Relaxed structures: Pm-3m ZrRu(100) on P-6m2 WC(10-10)

4 cells of ZrRu(100) on 5 of WC(10-10), with [001] along [1-21-6]; the film is strained by −0.2% and −2.7% in the plane and +0.8% along its normal. The learned potential PET-MAD placed the film on the substrate, for up to three pairs of terminations. DFT then relaxed up to 6 Å on each side of the interface, with the rest of the substrate held and the rest of the film rigid, and the same atoms of each slab alone.

The interface (25 C, 16 Ru, 25 W and 16 Zr atoms), relaxed in r2SCAN+rVV10:
82
Lattice="-5.6658 2.9049 0 -2.8329 -5.8098 0 0 0 38.4" pbc="T T F"
W -5.668 -2.905 7.186
W -2.835 -2.905 7.186
W -5.668 0 7.186
W -2.835 0 7.186
W -0.002 0 7.186
C -4.253 -4.358 7.913
C -7.086 -1.453 7.913
C -4.253 -1.453 7.913
C -1.42 -1.453 7.913
C -4.253 1.452 7.913
W -2.834 -4.357 9.617
W -5.667 -1.452 9.617
W -2.834 -1.452 9.617
W -5.667 1.452 9.617
W -2.834 1.452 9.617
C -7.087 -2.905 10.473
C -4.254 -2.905 10.473
C -1.421 -2.905 10.473
C -4.254 0 10.473
C -1.421 0 10.473
W -5.666 -2.905 12.148
W -2.833 -2.905 12.148
W -5.666 0 12.148
W -2.833 0 12.148
W 0 0 12.148
C -4.249 -4.357 12.986
C -7.082 -1.452 12.986
C -4.249 -1.452 12.986
C -1.416 -1.452 12.986
C -4.249 1.452 12.986
W -5.659 -4.354 14.663
W -2.825 -4.354 14.667
W -5.659 -1.449 14.662
W -2.825 -1.449 14.663
W -5.66 1.457 14.665
C -7.073 -2.893 15.513
C -4.237 -2.902 15.488
C -7.081 -0.005 15.514
C -4.235 0.006 15.493
C -1.408 0.008 15.501
W -8.474 -2.915 17.197
W -5.642 -2.868 17.172
W -2.829 -2.911 17.195
W -5.66 0.01 17.175
W -2.816 0.014 17.179
C -4.207 -1.445 17.859
C -1.383 -1.431 17.878
C -4.24 1.432 17.902
C -4.276 -4.329 17.954
C -7.046 -1.438 18.18
Zr -3.364 -4.783 19.936
Zr -6.402 -3.733 19.917
Zr -4.797 -0.995 19.92
Zr -1.701 -2.084 19.952
Ru -2.631 0.017 21.625
Ru -4.038 -2.882 21.678
Ru -6.876 -1.439 21.712
Ru -5.457 1.476 21.685
Zr -3.326 -5.037 23.277
Zr -6.171 -3.624 23.275
Zr -1.887 -2.136 23.286
Zr -4.736 -0.721 23.269
Ru -4.022 -2.88 24.925
Ru -6.855 -1.427 24.92
Ru -2.608 0.027 24.915
Ru -5.439 1.478 24.928
Zr -3.313 -5.056 26.578
Zr -6.146 -3.603 26.578
Zr -1.897 -2.151 26.578
Zr -4.729 -0.698 26.578
Ru -4.022 -2.883 28.145
Ru -6.855 -1.43 28.145
Ru -2.605 0.022 28.145
Ru -5.438 1.475 28.145
Zr -3.312 -5.063 29.892
Zr -6.145 -3.611 29.892
Zr -1.896 -2.158 29.892
Zr -4.729 -0.706 29.892
Ru -4.021 -2.887 31.178
Ru -6.853 -1.434 31.178
Ru -2.604 0.018 31.178
Ru -5.437 1.47 31.178

The strained slab of Pm-3m ZrRu(100) alone (16 Ru and 16 Zr atoms), relaxed in r2SCAN+rVV10:
32
Lattice="-5.6658 2.9049 0 -2.8329 -5.8098 0 0 0 25.6" pbc="T T F"
Zr -2.885 -4.51 7.283
Zr -5.716 -3.053 7.283
Zr -1.467 -1.605 7.283
Zr -4.299 -0.149 7.282
Ru -3.593 -2.329 8.815
Ru -6.425 -0.877 8.813
Ru -2.176 0.576 8.815
Ru -5.009 2.028 8.815
Zr -2.888 -4.509 10.53
Zr -5.719 -3.053 10.529
Zr -1.468 -1.606 10.529
Zr -4.299 -0.149 10.528
Ru -3.593 -2.329 12.13
Ru -6.426 -0.877 12.13
Ru -2.177 0.576 12.13
Ru -5.009 2.028 12.13
Zr -2.885 -4.507 13.806
Zr -5.718 -3.055 13.806
Zr -1.468 -1.602 13.806
Zr -4.301 -0.15 13.806
Ru -3.594 -2.334 15.374
Ru -6.426 -0.881 15.374
Ru -2.177 0.571 15.374
Ru -5.01 2.023 15.374
Zr -2.884 -4.514 17.121
Zr -5.717 -3.062 17.121
Zr -1.468 -1.609 17.121
Zr -4.301 -0.157 17.121
Ru -3.592 -2.338 18.407
Ru -6.425 -0.886 18.407
Ru -2.176 0.567 18.407
Ru -5.009 2.019 18.407

The interface (25 C, 16 Ru, 25 W and 16 Zr atoms), relaxed in r2SCAN+rVV10:
82
Lattice="-5.6658 2.9049 0 -2.8329 -5.8098 0 0 0 38.4" pbc="T T F"
W -5.668 -2.905 7.255
W -2.835 -2.905 7.255
W -5.668 0 7.255
W -2.835 0 7.255
W -0.002 0 7.255
C -4.253 -4.358 7.981
C -7.086 -1.453 7.981
C -4.253 -1.453 7.981
C -1.42 -1.453 7.981
C -4.253 1.452 7.981
W -2.834 -4.357 9.686
W -5.667 -1.452 9.686
W -2.834 -1.452 9.686
W -5.667 1.452 9.686
W -2.834 1.452 9.686
C -7.087 -2.905 10.542
C -4.254 -2.905 10.542
C -1.421 -2.905 10.542
C -4.254 0 10.542
C -1.421 0 10.542
W -5.666 -2.905 12.216
W -2.833 -2.905 12.216
W -5.666 0 12.216
W -2.833 0 12.216
W 0 0 12.216
C -4.249 -4.357 13.054
C -7.082 -1.452 13.054
C -4.249 -1.452 13.054
C -1.416 -1.452 13.054
C -4.249 1.452 13.054
W -5.667 -4.356 14.733
W -2.837 -4.358 14.737
W -5.669 -1.451 14.733
W -2.834 -1.45 14.728
W -5.668 1.445 14.731
C -7.096 -2.914 15.575
C -4.247 -2.897 15.594
C -1.428 -2.91 15.568
C -4.253 -0.004 15.564
C -1.405 0.006 15.57
W -5.678 -2.899 17.243
W -2.835 -0.009 17.219
W -2.838 -2.889 17.269
W -5.671 -0.01 17.253
W -5.673 2.886 17.279
C -1.426 -1.461 17.897
C -7.114 -1.467 17.996
C -4.237 1.394 17.981
C -4.242 -4.311 18.12
C -4.267 -1.411 18.065
Ru -2.713 -4.448 19.695
Ru -3.973 0.078 19.701
Ru -5.267 -3.282 19.782
Ru -1.22 -1.456 19.86
Zr -6.111 -0.79 21.055
Zr -3.318 -2.272 21.222
Zr -4.724 2.135 21.227
Zr -1.923 0.579 21.393
Ru -2.59 -4.442 22.922
Ru -5.451 -2.982 22.94
Ru -4.04 -0.108 22.936
Ru -1.185 -1.565 22.963
Zr -3.322 -2.279 24.531
Zr -6.152 -0.822 24.496
Zr -4.731 2.081 24.531
Zr -1.901 0.625 24.575
Ru -2.611 -4.457 26.191
Ru -5.444 -3.004 26.191
Ru -1.194 -1.552 26.191
Ru -4.027 -0.099 26.191
Zr -3.317 -2.275 27.829
Zr -6.149 -0.822 27.829
Zr -1.9 0.63 27.829
Zr -4.733 2.083 27.829
Ru -2.61 -4.459 29.525
Ru -5.443 -3.006 29.525
Ru -1.194 -1.554 29.525
Ru -4.026 -0.101 29.525
Zr -3.315 -2.271 31.128
Zr -6.148 -0.819 31.128
Zr -1.898 0.634 31.128
Zr -4.731 2.087 31.128

The strained slab of Pm-3m ZrRu(100) alone (16 Ru and 16 Zr atoms), relaxed in r2SCAN+rVV10:
32
Lattice="-5.6658 2.9049 0 -2.8329 -5.8098 0 0 0 25.6" pbc="T T F"
Ru -2.687 -4.459 7.171
Ru -5.52 -3.006 7.171
Ru -1.271 -1.554 7.171
Ru -4.104 -0.101 7.171
Zr -3.395 -2.279 8.504
Zr -6.228 -0.827 8.504
Zr -1.979 0.626 8.504
Zr -4.812 2.078 8.504
Ru -2.687 -4.458 10.234
Ru -5.52 -3.005 10.234
Ru -1.271 -1.553 10.234
Ru -4.104 -0.1 10.234
Zr -3.396 -2.278 11.802
Zr -6.228 -0.825 11.802
Zr -1.979 0.627 11.802
Zr -4.812 2.08 11.802
Ru -2.688 -4.457 13.461
Ru -5.521 -3.004 13.461
Ru -1.271 -1.552 13.461
Ru -4.104 -0.099 13.461
Zr -3.394 -2.274 15.099
Zr -6.227 -0.822 15.099
Zr -1.977 0.63 15.099
Zr -4.81 2.083 15.099
Ru -2.687 -4.458 16.795
Ru -5.52 -3.006 16.795
Ru -1.271 -1.553 16.795
Ru -4.104 -0.101 16.795
Zr -3.392 -2.271 18.398
Zr -6.225 -0.818 18.398
Zr -1.976 0.634 18.398
Zr -4.808 2.087 18.398
